Relaxed structures from a DFT study of these cases:
- Re (P63/mmc)
- pseudomorphic Re on bare WC(0001), ending in W

They can include metastable forms and reference structures, such as a clean host or a free molecule. Learned potentials proposed many of the starting structures, and made any amorphous part.

Whole layers (C3ReW4), relaxed in r2SCAN+rVV10 with the first 3 atoms held:
8
Lattice="2.5176 1.4536 0 -2.5176 1.4536 0 0 0 30.5" pbc="T T F"
W 0 0 2
C -0.839 1.454 3.416
W 0 0 4.833
C -0.839 1.453 6.249
W 0 2.907 7.667
C -0.839 1.453 9.083
W 0 2.907 10.499
Re 0.84 1.453 12.563

Whole layers (C3ReW4), relaxed in r2SCAN+rVV10 with the first 3 atoms held:
8
Lattice="2.5176 1.4536 0 -2.5176 1.4536 0 0 0 30.5" pbc="T T F"
W 0 0 2
C -0.839 1.454 3.416
W 0 0 4.833
C -0.839 1.454 6.251
W -0.004 2.9 7.668
C -0.841 1.45 9.086
W 0.027 0.046 10.504
Re 0.669 1.159 12.61

Whole layers (C3ReW4), relaxed in PBEsol with the first 3 atoms held:
8
Lattice="2.5176 1.4536 0 -2.5176 1.4536 0 0 0 30.5" pbc="T T F"
W 0 0 2
C -0.839 1.454 3.416
W 0 0 4.833
C -0.84 1.454 6.234
W 2.516 1.454 7.664
C -0.841 1.453 9.049
W 2.516 1.454 10.489
Re -0.845 1.453 12.541

Whole layers (C3ReW4), relaxed in rev-vdW-DF2 with the first 3 atoms held:
8
Lattice="2.5176 1.4536 0 -2.5176 1.4536 0 0 0 30.5" pbc="T T F"
W 0 0 2
C -0.839 1.454 3.416
W 0 0 4.833
C -0.839 1.454 6.246
W -2.517 1.453 7.686
C -0.839 1.454 9.085
W 0 0.001 10.531
Re -0.832 1.451 12.618

Whole layers (C3ReW4), relaxed in RPBE with the first 3 atoms held:
8
Lattice="2.5176 1.4536 0 -2.5176 1.4536 0 0 0 30.5" pbc="T T F"
W 0 0 2
C -0.839 1.454 3.416
W 0 0 4.833
C -0.839 1.454 6.261
W -2.515 1.454 7.707
C -0.838 1.454 9.128
W 2.504 1.454 10.571
Re -0.605 1.455 12.728

Whole layers (C3ReW4), relaxed in r2SCAN+rVV10 with the first 3 atoms held:
8
Lattice="2.5176 1.4536 0 -2.5176 1.4536 0 0 0 30.5" pbc="T T F"
W 0 0 2
C -0.839 1.454 3.416
W 0 0 4.833
C -0.838 1.455 6.243
W -0.001 2.905 7.671
C -0.842 1.45 9.073
W 0.003 0.005 10.504
Re -1.032 1.12 12.605

Whole layers (C3ReW4), relaxed in r2SCAN+rVV10 with the first 3 atoms held:
8
Lattice="2.5176 1.4536 0 -2.5176 1.4536 0 0 0 30.5" pbc="T T F"
W 0 0 2
C -0.839 1.454 3.416
W 0 0 4.833
C -0.841 1.454 6.243
W -2.515 1.454 7.671
C -0.835 1.454 9.073
W 2.512 1.454 10.504
Re -0.453 1.454 12.605

Whole layers (C3Re2W4), relaxed in r2SCAN+rVV10 with the first 3 atoms held:
9
Lattice="2.5176 1.4536 0 -2.5176 1.4536 0 0 0 30.5" pbc="T T F"
W 0 0 2
C -0.839 1.454 3.416
W 0 0 4.833
C -0.839 1.454 6.249
W 0 0 7.669
C -0.839 1.454 9.094
W 0 0 10.485
Re -0.839 1.454 12.806
Re 0.001 0 14.796

Whole layers (C3Re2W4), relaxed in r2SCAN+rVV10 with the first 3 atoms held:
9
Lattice="2.5176 1.4536 0 -2.5176 1.4536 0 0 0 30.5" pbc="T T F"
W 0 0 2
C -0.839 1.454 3.416
W 0 0 4.833
C -0.839 1.454 6.245
W 0.001 0.001 7.671
C -0.837 1.454 9.087
W 0.002 0.001 10.485
Re -0.789 1.447 12.784
Re 0.88 1.449 14.779

Whole layers (C3Re2W4), relaxed in r2SCAN+rVV10 with the first 3 atoms held:
9
Lattice="2.5176 1.4536 0 -2.5176 1.4536 0 0 0 30.5" pbc="T T F"
W 0 0 2
C -0.839 1.454 3.416
W 0 0 4.833
C -0.84 1.454 6.245
W 0 0 7.671
C -0.838 1.454 9.087
W 0 0 10.485
Re -0.702 1.455 12.782
Re 0.951 1.455 14.777

Whole layers (C3Re2W4), relaxed in r2SCAN+rVV10 with the first 3 atoms held:
9
Lattice="2.5176 1.4536 0 -2.5176 1.4536 0 0 0 30.5" pbc="T T F"
W 0 0 2
C -0.839 1.454 3.416
W 0 0 4.833
C -0.839 1.453 6.254
W 0.001 2.906 7.669
C -0.838 1.451 9.1
W 0.002 2.904 10.484
Re 0.841 1.45 12.806
Re -0.837 1.45 14.806

Whole layers (C3Re2W4), relaxed in r2SCAN+rVV10 with the first 3 atoms held:
9
Lattice="2.5176 1.4536 0 -2.5176 1.4536 0 0 0 30.5" pbc="T T F"
W 0 0 2
C -0.839 1.454 3.416
W 0 0 4.833
C -0.839 1.454 6.252
W 0 0 7.667
C -0.839 1.454 9.103
W 0 0 10.486
Re 0.838 1.452 12.831
Re -0.001 2.906 14.818

Whole layers (C3Re2W4), relaxed in PBEsol with the first 3 atoms held:
9
Lattice="2.5176 1.4536 0 -2.5176 1.4536 0 0 0 30.5" pbc="T T F"
W 0 0 2
C -0.839 1.454 3.416
W 0 0 4.833
C -0.839 1.454 6.244
W 0 0 7.661
C -0.839 1.454 9.082
W 0 0 10.467
Re -0.839 1.454 12.775
Re 0.001 0 14.763

Whole layers (C3Re2W4), relaxed in rev-vdW-DF2 with the first 3 atoms held:
9
Lattice="2.5176 1.4536 0 -2.5176 1.4536 0 0 0 30.5" pbc="T T F"
W 0 0 2
C -0.839 1.454 3.416
W 0 0 4.833
C -0.839 1.454 6.256
W 0 0 7.683
C -0.839 1.454 9.114
W 0.001 0 10.511
Re -0.839 1.454 12.838
Re 0 0 14.847

Whole layers (C3Re2W4), relaxed in RPBE with the first 3 atoms held:
9
Lattice="2.5176 1.4536 0 -2.5176 1.4536 0 0 0 30.5" pbc="T T F"
W 0 0 2
C -0.839 1.454 3.416
W 0 0 4.833
C -0.839 1.454 6.268
W -2.517 1.454 7.704
C -0.838 1.454 9.147
W -2.516 1.454 10.553
Re -0.838 1.454 12.913
Re 0.002 0.001 14.942

Whole layers (C3Re3W4), relaxed in r2SCAN+rVV10 with the first 3 atoms held:
10
Lattice="2.5176 1.4536 0 -2.5176 1.4536 0 0 0 30.5" pbc="T T F"
W 0 0 2
C -0.839 1.454 3.416
W 0 0 4.833
C -0.839 1.454 6.244
W 0.001 0 7.671
C -0.838 1.454 9.078
W -2.517 1.454 10.491
Re -0.836 1.454 12.713
Re -2.514 1.454 14.849
Re -0.836 1.454 16.864

Whole layers (C3Re3W4), relaxed in r2SCAN+rVV10 with the first 3 atoms held:
10
Lattice="2.5176 1.4536 0 -2.5176 1.4536 0 0 0 30.5" pbc="T T F"
W 0 0 2
C -0.839 1.454 3.416
W 0 0 4.833
C -0.84 1.453 6.247
W 2.517 1.453 7.67
C -0.84 1.454 9.086
W 2.516 1.454 10.484
Re -0.834 1.453 12.743
Re -2.51 1.453 14.869
Re 0.845 1.453 16.886

Whole layers (C3Re3W4), relaxed in r2SCAN+rVV10 with the first 3 atoms held:
10
Lattice="2.5176 1.4536 0 -2.5176 1.4536 0 0 0 30.5" pbc="T T F"
W 0 0 2
C -0.839 1.454 3.416
W 0 0 4.833
C -0.839 1.453 6.244
W 0.001 0 7.671
C -0.839 1.454 9.079
W 2.515 1.453 10.491
Re -0.788 1.453 12.717
Re -2.417 1.453 14.852
Re -0.772 1.452 16.867

Whole layers (C3Re3W4), relaxed in r2SCAN+rVV10 with the first 3 atoms held:
10
Lattice="2.5176 1.4536 0 -2.5176 1.4536 0 0 0 30.5" pbc="T T F"
W 0 0 2
C -0.839 1.454 3.416
W 0 0 4.833
C -0.839 1.454 6.243
W -2.517 1.454 7.671
C -0.837 1.453 9.079
W -2.516 1.454 10.485
Re -0.815 1.452 12.722
Re 0.869 1.452 14.858
Re -2.491 1.452 16.874

Whole layers (C3Re3W4), relaxed in r2SCAN+rVV10 with the first 3 atoms held:
10
Lattice="2.5176 1.4536 0 -2.5176 1.4536 0 0 0 30.5" pbc="T T F"
W 0 0 2
C -0.839 1.454 3.416
W 0 0 4.833
C -0.84 1.454 6.255
W -0.002 0.001 7.667
C -0.84 1.454 9.103
W 0.014 2.893 10.488
Re 0.725 1.535 12.76
Re -0.22 0.22 14.915
Re -0.993 1.591 16.923

Whole layers (C3Re3W4), relaxed in r2SCAN+rVV10 with the first 3 atoms held:
10
Lattice="2.5176 1.4536 0 -2.5176 1.4536 0 0 0 30.5" pbc="T T F"
W 0 0 2
C -0.839 1.454 3.416
W 0 0 4.833
C -0.839 1.454 6.242
W -2.517 1.453 7.671
C -0.838 1.453 9.079
W 0.001 0 10.489
Re -0.84 1.446 12.72
Re 0.838 1.442 14.862
Re -0.839 1.445 16.878

Whole layers (C3Re3W4), relaxed in r2SCAN+rVV10 with the first 3 atoms held:
10
Lattice="2.5176 1.4536 0 -2.5176 1.4536 0 0 0 30.5" pbc="T T F"
W 0 0 2
C -0.839 1.454 3.416
W 0 0 4.833
C -0.839 1.454 6.253
W 0 0 7.668
C -0.839 1.454 9.096
W 0 0.001 10.49
Re 0.837 1.451 12.714
Re -0.842 1.45 14.878
Re 0.837 1.451 16.891

Whole layers (C3Re3W4), relaxed in r2SCAN+rVV10 with the first 3 atoms held:
10
Lattice="2.5176 1.4536 0 -2.5176 1.4536 0 0 0 30.5" pbc="T T F"
W 0 0 2
C -0.839 1.454 3.416
W 0 0 4.833
C -0.839 1.454 6.253
W 0.001 0.001 7.668
C -0.838 1.455 9.097
W 0.001 0.002 10.486
Re 0.845 1.463 12.743
Re -0.831 1.465 14.909
Re 0.007 0.011 16.923

Whole layers (C3Re3W4), relaxed in r2SCAN+rVV10 with the first 3 atoms held:
10
Lattice="2.5176 1.4536 0 -2.5176 1.4536 0 0 0 30.5" pbc="T T F"
W 0 0 2
C -0.839 1.454 3.416
W 0 0 4.833
C -0.839 1.454 6.244
W 0 0 7.671
C -0.839 1.454 9.079
W 0.001 2.905 10.491
Re -0.857 1.484 12.715
Re -0.035 0.061 14.85
Re -0.862 1.494 16.866

Whole layers (C3Re3W4), relaxed in PBEsol with the first 3 atoms held:
10
Lattice="2.5176 1.4536 0 -2.5176 1.4536 0 0 0 30.5" pbc="T T F"
W 0 0 2
C -0.839 1.454 3.416
W 0 0 4.833
C -0.839 1.454 6.239
W -2.517 1.454 7.663
C -0.838 1.454 9.068
W -2.516 1.454 10.472
Re -0.835 1.455 12.695
Re 0.847 1.456 14.834
Re -0.834 1.455 16.848

Whole layers (C3Re3W4), relaxed in rev-vdW-DF2 with the first 3 atoms held:
10
Lattice="2.5176 1.4536 0 -2.5176 1.4536 0 0 0 30.5" pbc="T T F"
W 0 0 2
C -0.839 1.454 3.416
W 0 0 4.833
C -0.84 1.453 6.25
W 2.517 1.453 7.685
C -0.84 1.453 9.1
W 2.516 1.453 10.515
Re -0.839 1.454 12.762
Re 0.84 1.454 14.921
Re -0.84 1.454 16.959

Whole layers (C3Re3W4), relaxed in RPBE with the first 3 atoms held:
10
Lattice="2.5176 1.4536 0 -2.5176 1.4536 0 0 0 30.5" pbc="T T F"
W 0 0 2
C -0.839 1.454 3.416
W 0 0 4.833
C -0.839 1.454 6.263
W 0 0 7.706
C -0.839 1.454 9.136
W 0 0 10.557
Re -0.838 1.454 12.846
Re 0.841 1.454 15.028
Re -0.838 1.454 17.093
